Relaxed structures: amorphous Ta52La25Nb23 oxide

A learned potential made each cell by melting and quenching, and DFT then relaxed it at 0 K.

A cell of the glass, with its volume free (La7Nb7O68Ta16), relaxed in r2SCAN+rVV10:
98
Lattice="11.112 0 0 0 11.112 0 0 0 11.112" pbc="T T T"
Ta 7.955 3.896 0.372
Nb 4.933 4.892 0.35
Ta 7.192 7.559 0.399
O 1.676 1.344 0.481
O 3.172 7.826 0.502
O 7.123 5.489 0.89
O 8.425 8.888 1.028
O 0.175 9.451 0.952
O 0.761 3.712 1.187
O 9.513 4.365 1.217
La 2.635 10.294 1.186
O 10.003 1.405 1.277
O 1.408 6.278 1.297
O 7.542 2.516 1.624
O 4.728 3.402 1.625
O 9.891 6.907 1.629
Ta 5.556 1.63 1.749
Ta 0.669 1.953 1.919
Ta 10.989 5.359 1.93
O 4.371 5.834 2.052
Ta 10.009 8.788 2.114
O 4.587 9.184 2.242
O 6.657 7.412 2.319
O 6.926 0.287 2.395
O 4.13 0.711 2.515
Ta 8.723 1.05 2.671
Ta 3.778 7.551 2.689
O 1.245 0.331 2.965
O 2.202 8.615 3.106
O 9.416 10.451 3.098
O 2.001 2.705 3.246
O 10.323 2.045 3.62
O 11.076 5.165 3.741
O 10.814 8.234 3.743
O 5.75 2.433 3.795
La 3.832 4.206 3.797
La 5.504 10.345 4.044
O 6.447 5.091 4.131
O 2.792 6.417 4.097
Ta 6.958 7.111 4.178
O 8.072 1.637 4.446
O 4.982 7.819 4.388
O 7.541 8.919 4.418
Nb 2.056 1.16 4.532
O 8.778 6.606 4.541
O 8.83 3.983 4.668
Nb 1.506 7.857 4.819
Ta 6.912 3.407 4.915
O 3.24 11.013 5.168
Nb 9.832 2.215 5.499
O 3.113 2.599 5.498
Ta 9.999 5.421 5.512
O 0.858 9.441 5.618
O 0.624 1.28 5.694
La 9.552 9.25 5.668
O 0.341 6.691 5.81
O 5.411 3.645 6.106
O 3.014 8.156 6.145
O 6.49 7.009 6.175
O 10.669 3.717 6.284
O 5.689 9.779 6.341
O 9.41 0.544 6.495
O 7.967 2.856 6.669
Ta 4.916 8.163 6.661
O 9.056 5.993 7.066
Ta 3.981 2.719 7.209
La 2.127 10.251 7.391
O 8.276 8.602 7.586
O 3.353 1.095 7.973
Nb 7.626 6.949 8.033
O 2.98 3.884 8.132
O 6.891 4.982 8.127
O 10.748 9.903 8.06
O 4.142 9.257 8.234
O 5.584 2.307 8.315
Nb 7.254 3.249 8.411
O 5.661 7.441 8.376
Ta 9.583 0.46 8.498
O 7.836 1.107 8.778
O 10.844 1.726 8.766
La 5.631 0.027 9.123
O 2.961 7.138 9.167
La 1.512 2.976 9.784
O 8.631 3.491 9.754
O 0.748 5.053 9.84
O 1.553 10.213 9.85
O 8.094 6.914 9.899
O 0.288 7.597 10.043
Ta 4.374 8.241 10.001
Nb 11.061 9.427 9.981
O 9.545 10.586 10.165
O 6.14 3.766 10.466
Ta 1.79 6.42 10.486
O 6.291 8.902 10.517
O 4.084 10.028 10.54
O 3.248 4.874 10.739
O 5.366 6.696 10.859
O 5.458 1.161 11.11

A cell of the glass, with its volume free (La8Nb7O67Ta15), relaxed in r2SCAN+rVV10:
97
Lattice="11.1794 0 0 0 11.1794 0 0 0 11.1794" pbc="T T T"
O 3.934 0.47 0.229
O 5.623 3.11 0.172
O 6.575 6.883 0.336
Ta 6.229 5.057 0.372
O 3.032 7.365 0.433
O 8.083 9.301 0.371
Nb 5.626 1.248 0.638
Nb 9.034 3.705 0.791
O 7.242 0.472 1.008
La 1.055 3.737 1.041
O 0.362 7.729 1.009
O 10.659 10.353 1.019
O 1.417 1.334 1.072
O 9.665 2.079 1.445
O 5.564 9.028 1.624
O 4.826 5.311 1.68
O 7.467 4.253 1.753
Ta 2.042 7.571 1.916
O 10.222 4.553 1.992
Nb 1.048 10.954 2.097
O 2.223 9.505 2.178
O 1.922 5.673 2.362
O 5.155 1.656 2.454
O 2.884 3.414 2.536
La 8.733 10.305 2.622
Ta 3.68 5.16 3.119
O 3.886 7.214 3.313
O 2.468 0.702 3.412
Ta 5.414 8.854 3.497
O 11.042 10.782 3.523
O 8.264 1.054 3.74
Ta 3.694 2.046 3.675
O 6.431 10.351 3.939
La 9.171 3.582 4.058
O 4.73 3.966 4.131
O 1.452 7.807 4.097
O 6.509 7.588 4.293
O 9.098 8.558 4.279
O 3.989 9.267 4.765
Ta 6.785 1.091 4.903
O 0.301 4.222 4.922
O 4.839 1.108 4.964
O 8.453 5.645 4.988
O 7.054 2.948 5.118
O 2.866 5.588 5.118
Ta 2.953 7.659 5.264
O 2.734 2.643 5.358
La 11.167 9.271 5.434
Ta 8.175 7.399 5.487
O 9.875 2.009 5.589
Nb 1.711 4.111 5.983
O 0.924 0.218 6.157
La 5.816 4.655 6.161
La 3.197 0.035 6.457
O 2.043 8.673 6.507
O 7.108 0.552 6.624
O 7.344 9.009 6.65
O 4.338 7.181 6.768
O 9.592 7.869 6.835
Ta 10.687 1.223 6.946
O 6.892 6.595 6.932
O 9.845 10.61 7.061
O 0.848 2.724 7.311
O 5.064 9.896 7.517
O 1.467 5.101 7.647
O 4.863 1.517 7.718
O 4.188 4.133 7.712
Ta 5.81 8.051 7.706
Nb 8.779 9.235 8.045
O 6.898 3.572 8.146
O 9.967 4.562 8.107
Nb 6.088 0.163 8.344
O 9.691 1.972 8.497
O 2.571 0.228 8.658
O 7.957 10.866 8.808
Ta 0.472 3.874 8.936
Ta 8.567 3.63 9.01
Ta 4.969 3.132 9.148
O 7.452 8.275 9.078
La 3.099 6.357 9.213
O 5.054 7.737 9.377
O 1.226 7.802 9.416
O 10.076 9.343 9.551
O 6.034 1.471 9.767
O 0.861 2.149 9.893
O 3.393 2.585 9.955
O 5.103 4.986 9.952
O 5.774 10.222 10.044
O 1.621 4.762 10.181
Ta 2.361 0.926 10.32
O 7.921 4.861 10.416
O 8.255 2.458 10.512
O 10.353 3.998 10.486
La 9.283 0.462 10.638
Ta 0.405 8.855 10.616
O 1.554 10.313 10.789
Nb 6.455 8.75 11.01

A cell of the glass, with its volume free (La7Nb7O68Ta16), relaxed in r2SCAN+rVV10:
98
Lattice="11.09 0 0 0 11.09 0 0 0 11.09" pbc="T T T"
O 0.463 3.194 0.138
O 2.341 0.085 0.288
O 7.388 1.823 0.352
Ta 6.839 3.641 0.435
Nb 6.066 8.841 0.497
Nb 0.446 10.801 0.645
O 5.088 7.311 0.747
O 3.208 3.121 0.966
La 0.315 7.369 1.146
O 7.71 7.979 1.174
O 8.226 4.536 1.363
Nb 1.591 3.546 1.604
O 10.329 0.578 1.735
O 1.714 5.437 1.769
O 5.545 10.009 1.786
O 5.796 3.412 1.959
La 4.319 5.535 2.028
La 4.019 1.122 2.151
O 1.261 9.642 2.153
O 1.329 1.829 2.565
O 9.636 6.363 2.574
O 9.809 8.867 2.651
O 8.762 2.649 2.95
O 10.891 3.823 2.966
Ta 8.126 7.683 2.985
Ta 8.981 4.603 3.217
Ta 10.574 1.767 3.334
O 6.064 7.828 3.387
O 2.892 3.931 3.457
O 2.362 7.388 3.475
O 6.055 0.632 3.635
O 7.402 5.801 3.58
O 3.756 10.019 3.638
O 7.728 9.586 3.699
Nb 2.038 9.132 3.828
O 8.956 0.567 3.884
Ta 5.78 9.644 3.866
O 0.241 0.102 4.345
Nb 7.378 1.823 4.279
Ta 9.683 9.856 4.33
O 3.566 1.549 4.458
La 1.173 5.385 4.456
O 5.784 3.159 4.683
O 4.717 5.379 4.784
O 0.335 8.822 4.827
O 9.912 5.367 4.903
O 9.013 7.984 4.901
Ta 3.889 3.287 5.001
O 8.008 3.806 4.966
O 10.584 2.312 5.206
Ta 6.498 5.105 5.336
O 5.587 9.707 5.679
O 2.503 9.252 5.827
O 7.469 1.36 5.985
O 2.368 4.096 6.074
O 7.548 6.431 6.159
O 0.495 6.681 6.225
O 9.547 10.54 6.178
Ta 9.527 6.69 6.271
Ta 11.067 0.776 6.351
La 3.963 0.041 6.456
O 1.741 1.402 6.683
O 4.175 2.462 6.803
Nb 1.018 8.501 6.86
O 6.135 4.566 7.239
O 10.123 8.166 7.404
O 0.535 10.234 7.526
La 8.077 2.978 7.602
Ta 2.522 3.03 7.738
O 10.259 1.702 7.792
O 9.317 5.448 7.807
O 2.092 7.579 8.1
O 0.841 3.624 8.46
O 5.145 0.446 8.62
O 3.028 9.853 8.61
O 7.977 0.863 8.682
O 3.606 4.235 8.741
La 9.35 9.962 8.854
O 4.766 6.693 8.973
O 2.67 1.61 9.091
Ta 5.341 4.857 9.091
O 8.351 7.83 9.342
O 6.27 2.963 9.463
Ta 3.416 8 9.453
Ta 10.818 2.58 9.591
Ta 8.878 6.108 9.553
O 9.216 3.433 9.678
Nb 3.571 0.142 9.843
Ta 6.587 0.869 9.931
O 7.248 5.239 9.963
O 10.89 0.729 10.159
O 4.589 9.345 10.32
O 7.12 10.177 10.425
O 10.322 6.133 10.668
O 2.382 7.575 10.853
O 10.829 9.331 10.893
O 5.139 4.707 10.998
O 4.879 0.864 11.075

A cell of the glass, with its volume free (La8Nb7O67Ta15), relaxed in r2SCAN+rVV10:
97
Lattice="11.3317 0 0 0 11.3317 0 0 0 11.3317" pbc="T T T"
O 1.832 3.889 0.167
Ta 9.36 6.351 0.154
O 7.503 5.99 0.486
O 10.342 7.943 0.545
O 8.367 2.951 0.569
O 10.803 5.152 0.829
O 0.77 9.976 0.896
O 7.869 8.761 1.011
O 7.725 0.375 1.052
O 5.262 7.389 1.218
Ta 3.031 2.656 1.277
Ta 1.03 7.727 1.277
O 2.076 1.161 1.514
O 2.703 8.379 1.451
O 10.653 1.713 2.036
Ta 8.84 1.939 2.065
O 9.159 6.618 2.334
Ta 9.373 8.574 2.322
O 1.387 6.33 2.445
O 4.556 2.329 2.465
O 9.503 10.546 2.512
O 2.546 3.805 2.745
O 5.044 5.072 2.711
O 11.245 8.512 2.766
La 0.172 4.176 2.986
La 7.387 5.196 3.037
La 3.686 6.985 3.046
La 0.592 11.203 3.015
O 9.034 3.559 3.071
O 7.991 1.149 3.718
Nb 4.407 3.684 3.809
O 6.525 10.359 4.136
O 8.76 8.741 4.16
O 0.882 2.22 4.278
O 3.757 8.928 4.271
Ta 8.619 10.754 4.341
O 6.17 7.418 4.426
O 6.108 3.504 4.549
O 3.471 5.117 4.976
O 10.312 11.232 4.997
O 8.442 5.959 5.057
Ta 5.319 9.307 5.121
O 3.751 2.151 5.151
O 0.692 5.178 5.157
O 0.242 9.004 5.236
O 1.817 11.217 5.186
La 6.118 1.334 5.604
La 10.647 6.991 5.562
Nb 1.949 1.798 5.654
Ta 7.204 7.007 6.018
O 7.939 10.994 6.154
O 4.855 10.682 6.332
Nb 0.486 10.337 6.428
Ta 2.265 5.196 6.452
O 1.844 3.372 6.79
O 1.662 6.987 6.791
O 5.738 8.245 6.753
O 8.498 8.001 6.937
O 6.635 5.56 7.097
O 0.845 0.987 7.151
O 7.379 1.775 7.462
O 1.456 9.347 7.593
O 3.773 5.508 7.698
O 10.148 10.304 7.69
Ta 8.457 0.287 7.918
O 10.633 7.332 7.888
O 4.864 3.268 8.141
O 9.908 1.53 8.19
Nb 5.488 5.238 8.536
La 4.761 9.441 8.56
O 7.75 9.882 8.624
Ta 1.345 7.545 8.695
Nb 9.41 8.605 8.663
O 1.289 5.501 8.757
O 4.657 0.382 9.034
Ta 0.443 1.534 8.994
O 2.269 2.232 9.157
O 2.997 8.074 9.234
Ta 4.106 2.088 9.343
O 1.353 11.174 9.51
O 11.228 3.277 9.592
O 6.604 4.311 9.649
O 5.635 6.882 9.645
O 11.326 8.791 9.597
La 8.6 3.145 9.657
O 7.771 0.789 9.785
O 9.913 5.355 9.951
O 8.521 7.544 9.973
Ta 0.576 4.859 10.454
O 9.427 10.023 10.482
O 10.734 0.93 10.568
Ta 0.035 10.446 10.629
O 6.073 9.504 10.681
O 1.117 6.806 10.814
Nb 7.665 10.614 10.954
O 4.325 2.592 11.126
Nb 6.441 7.606 11.28

A cell of the glass, with its volume free (La8Nb7O72Ta17), relaxed in r2SCAN+rVV10:
104
Lattice="11.384 0 0 0 11.384 0 0 0 11.384" pbc="T T T"
Nb 6.497 4.681 0.199
O 2.034 4.258 0.415
O 7.419 6.528 0.419
O 0.108 7.525 0.379
O 4.715 4.229 0.703
O 2.887 1.394 0.809
O 10.51 10.356 0.813
La 11.044 3.698 0.973
O 7.83 10.131 1.118
O 4.797 9.282 1.179
O 1.908 9.828 1.194
Ta 7.991 8.276 1.383
Ta 0.247 9.116 1.577
Nb 3.152 3.775 1.812
Nb 8.094 0.562 1.902
O 9.136 2.379 1.878
O 7.166 4.297 1.928
O 9.51 8.052 2.367
O 1.534 2.981 2.601
La 2.019 0.402 2.733
O 6.568 8.047 2.675
O 3.224 5.346 2.777
O 0.817 7.55 2.829
O 6.349 11.079 2.826
O 6.978 1.963 2.902
O 4.138 2.284 2.888
O 9.177 0.083 3.22
Nb 5.1 9.346 3.247
Ta 8.385 3.577 3.291
O 3.606 8.173 3.299
O 0.24 10.199 3.254
O 10.391 3.838 3.482
Nb 5.398 1.182 3.701
O 4.089 11.056 3.723
Ta 2.236 6.824 3.764
O 8.426 5.409 3.856
O 0.328 1.389 4.205
O 1.063 5.276 4.214
Ta 0.645 3.323 4.447
La 10.297 6.814 4.588
O 5.309 4.215 4.653
La 6.448 6.445 4.69
Ta 10.691 11.066 4.757
O 5.72 8.988 4.923
O 8.068 2.9 5.06
O 2.615 3.242 5.084
O 9.625 9.494 5.167
O 3.791 6.39 5.28
O 1.535 7.636 5.352
O 5.94 1.252 5.515
Nb 3.879 4.445 5.723
O 8.326 7.353 5.76
O 9.596 0.853 5.913
O 0.636 10.658 5.914
O 0.131 3.433 6.22
Ta 7.858 1.405 6.266
O 7.486 10.825 6.387
Ta 8.357 9.06 6.611
O 10.8 5.972 6.747
O 3.243 0.625 6.826
O 5.987 5.831 6.887
Ta 2.784 7.376 6.867
O 3.467 9.128 6.872
O 2.215 5.346 6.969
La 5.285 10.487 7.246
O 4.403 3.556 7.334
O 6.667 8.478 7.589
Ta 0.439 4.794 7.661
La 1.507 10.357 7.939
O 7.655 1.914 8.031
Ta 3.481 2.029 7.988
O 9.503 9.217 7.975
O 1.456 7.901 8.078
O 4.047 6.782 8.22
O 1.833 3.126 8.27
Ta 6.034 6.806 8.448
O 10.963 0.529 8.571
O 5.03 1.026 8.727
O 10.775 3.564 8.824
O 7.828 6.189 8.931
O 7.236 10.956 9.238
O 2.192 0.931 9.296
Ta 0.414 2.012 9.259
O 10.449 7.016 9.285
O 1.117 5.628 9.384
La 3.322 5.007 9.845
Nb 6.964 1.238 9.89
O 5.442 8.272 9.931
O 0.481 9.41 9.862
O 3.822 2.712 9.965
O 5.588 5.613 10.009
Ta 0.774 7.548 9.986
O 3.63 10.427 10.059
La 9.59 10.441 10.079
Ta 8.993 6.514 10.323
O 7.027 3.293 10.555
Ta 3.809 0.953 10.688
O 2.718 7.467 10.721
O 8.821 8.331 10.948
Ta 4.047 8.83 10.957
O 0.116 1.899 11.058
O 8.318 0.969 11.188
O 5.604 0.898 11.295
O 9.553 5.029 11.279

A cell of the glass, with its volume free (La7Nb7O68Ta16), relaxed in r2SCAN+rVV10:
98
Lattice="11.1522 0 0 0 11.1522 0 0 0 11.1522" pbc="T T T"
O 4.27 8.601 0.001
Ta 9.89 4.487 0.111
O 1.249 0.982 0.25
La 6.149 10.336 0.228
O 8.575 0.592 0.282
La 2.324 5.112 0.41
O 7.996 3.74 0.561
O 1.576 8.446 1.035
O 2.93 2.955 1.221
O 3.769 6.499 1.32
O 0.352 3.66 1.355
O 10.557 10.071 1.365
O 5.39 3.342 1.47
Ta 3.383 8.265 1.716
Ta 1.255 1.977 1.855
O 9.77 5.302 1.859
Nb 9.044 0.14 2.003
O 7.92 9.899 2.141
Ta 7.138 3.458 2.246
La 10.562 7.728 2.185
O 5.078 9.243 2.326
O 7.906 1.8 2.476
O 1.147 6.002 2.474
O 10.791 1.186 2.675
O 5.105 0.886 2.766
Ta 4.076 2.712 2.941
O 2.607 1.384 3.038
O 2.784 9.858 3.005
Nb 0.014 4.737 3.219
O 7.515 5.09 3.176
O 3.349 4.433 3.324
O 3.287 7.44 3.645
O 0.857 3.046 3.692
Nb 4.831 10.531 3.742
O 5.897 3.194 3.844
O 9.567 3.494 4.139
O 10.038 6.289 4.069
O 0.253 9.013 4.148
O 9.07 0.389 4.177
Ta 10.529 1.899 4.649
Ta 2.965 5.882 4.572
Ta 1.762 10.074 4.611
O 6.486 10.438 4.734
Nb 8.383 5.457 4.85
O 1.113 5.333 4.941
O 0.888 0.554 5.087
O 3.974 2.46 5.059
O 3.621 10.894 5.125
O 4.517 5.057 5.518
O 7.902 7.052 5.53
Ta 7.867 0.225 5.676
Ta 5.618 3.237 5.805
O 7.148 4.4 5.958
O 0.252 2.949 6.133
La 10.072 8.091 6.105
O 6.638 1.642 6.203
O 2.158 9.093 6.174
O 9.584 1.288 6.317
O 9.627 5.114 6.367
O 2.924 6.668 6.355
O 8.595 10.063 6.726
La 2.387 1.89 6.784
Nb 0.326 4.739 6.899
O 2.234 4.273 7.232
O 0.427 6.708 7.339
O 0.083 9.832 7.34
Ta 3.837 5.47 7.49
O 4.9 3.714 7.585
O 5.392 6.608 7.854
Ta 10.264 0.186 7.966
Nb 2.129 9.247 8.097
O 2.935 11.054 8.132
La 7.559 5.676 8.191
O 0.558 1.223 8.341
O 9.256 7.399 8.254
O 8.518 0.917 8.607
O 3.567 8.285 8.583
O 10.966 4.71 8.673
O 7.34 3.48 9.076
Nb 10.698 6.694 9.201
O 3.091 2.413 9.278
O 0.887 8.124 9.32
O 3.474 5.612 9.393
Ta 5.061 7.413 9.747
O 6.417 8.64 9.704
O 10.249 10.477 9.713
Ta 2.627 0.744 10.002
Ta 8.171 2.049 10.017
O 1.802 10.1 9.962
La 5.177 3.417 10.136
O 9.038 5.65 10.069
O 5.978 5.872 10.283
O 9.947 2.771 10.436
O 6.408 1.5 10.552
Ta 0.179 9.464 10.841
O 0.257 5.705 10.883
O 10.205 7.939 10.915
O 4.078 0.325 10.973
